Relaxed structures from a DFT study of these cases:
- TaCl5 adsorbed on amorphous Si3N4 with 4.3 NH2 and 4.3 NH per nm²
- the reaction N-H* + TaCl5 → N-TaCl4* + HCl on amorphous Si3N4 with 4.3 NH2 and 4.3 NH per nm²

They can include metastable forms and reference structures, such as a clean host or a free molecule. Learned potentials proposed many of the starting structures, and made any amorphous part.

A slab (Cl5H28N46Si31Ta), relaxed in r2SCAN+rVV10 with the first 39 atoms held:
111
Lattice="10.7284 0 0 0.5929 10.8538 0 0 0 30" pbc="T T F"
H 2.188 4.547 6
H 5.754 2.33 6.18
H 10.494 4.261 6.169
H 3.997 7.335 6.398
H 6.981 8.052 6.417
H 3.483 2.948 6.589
H 6.258 10.457 6.727
H 5.228 4.859 6.786
Si 1.007 4.577 6.898
H 1.956 8.568 7.009
H 10.335 1.802 7.178
N 3.734 6.919 7.282
Si 5.192 1.868 7.478
N 3.711 2.662 7.536
N 8.811 6.255 7.483
H 2.967 10.382 7.474
N 5.474 0.144 7.553
H 8.732 0.884 7.606
H 11.187 8.916 7.608
N 0.959 6.191 7.706
Si 7.428 7.49 7.714
N 8.138 0.096 7.828
Si 4.791 5.75 7.882
Si 2.231 7.385 7.867
N 10.335 8.554 8.019
N 1.193 3.546 8.275
Si 10.277 6.88 8.401
N 3.258 10.443 8.433
Si 10.619 2.415 8.501
N 6.178 6.616 8.522
Si 6.697 0.455 8.707
N 6.376 2.136 8.839
Si 2.889 3.427 8.774
Si 9.291 9.658 8.783
Si 8.696 4.95 8.914
N 7.897 8.588 8.904
N 9.094 3.269 8.985
N 3.942 4.813 9.137
N 2.371 7.853 9.543
N 0.553 1.137 9.537
Si 2.277 0.798 9.61
Si 3.488 9.259 9.63
Si 7.498 3.034 9.84
N 9.803 5.962 9.791
N 7.273 4.744 9.888
N 3.082 2.269 10.007
N 4.981 8.626 9.998
Si 6.637 8.919 10.04
Si 6.421 6.203 10.217
N 7.094 10.536 10.338
N 9.63 10.544 10.297
Si 10.521 0.265 10.848
Si 3.91 5.096 10.827
N 3.447 10.567 10.801
Si 1.964 7.07 11.109
N 7.023 7.596 11.11
N 5.005 6.284 11.227
N 2.291 5.345 11.303
N 7.797 2.491 11.472
Si 10.033 5.762 11.455
N 0.979 9.686 11.547
Si 8.415 10.358 11.502
Si 3.654 2.45 11.637
N 4.619 3.806 11.643
Si 4.709 7.939 11.62
N 11.109 7.067 11.773
N 10.525 4.142 11.873
N 3.035 8.003 12.126
N 4.749 1.277 12.247
N 10.479 1.358 12.213
Si 9.44 2.782 12.29
N 8.963 8.885 12.334
Si 4.405 10.706 12.253
Si 1.455 4.269 12.441
Si 10.636 8.612 12.394
N 8.705 6.043 12.503
Si 6.458 1.806 12.557
N 2.191 2.692 12.579
H 4.915 4.109 12.567
Si 7.913 7.546 12.556
N 5.264 9.275 12.591
Si 2.148 9.369 12.796
N 7.379 0.404 12.888
Si 1.277 1.345 13.112
H 8.626 5.426 13.298
N 2.946 10.834 13.284
H 5.783 9.121 13.451
H 7.883 10.708 13.73
N 0.839 8.907 13.839
N 6.307 2.853 13.899
H 6.677 3.79 13.869
N 9.174 3.055 13.984
N 1.472 4.899 14.064
H 0.885 5.735 14.085
N 7.101 7.73 14.061
H 5.451 2.833 14.441
H 8.317 2.762 14.441
H 9.56 3.889 14.407
H 6.421 7.05 14.384
Cl 4.41 5.705 14.643
H 0.94 8.258 14.611
N 0.571 1.388 14.803
H 10.44 1.987 14.781
H 7.678 8.024 14.838
H 0.298 0.421 15.005
H 1.214 1.716 15.526
Cl 3.373 2.67 15.527
Ta 2.474 4.86 15.828
Cl 1.568 6.978 16.324
Cl 0.667 3.838 16.975
Cl 3.734 5.068 17.804
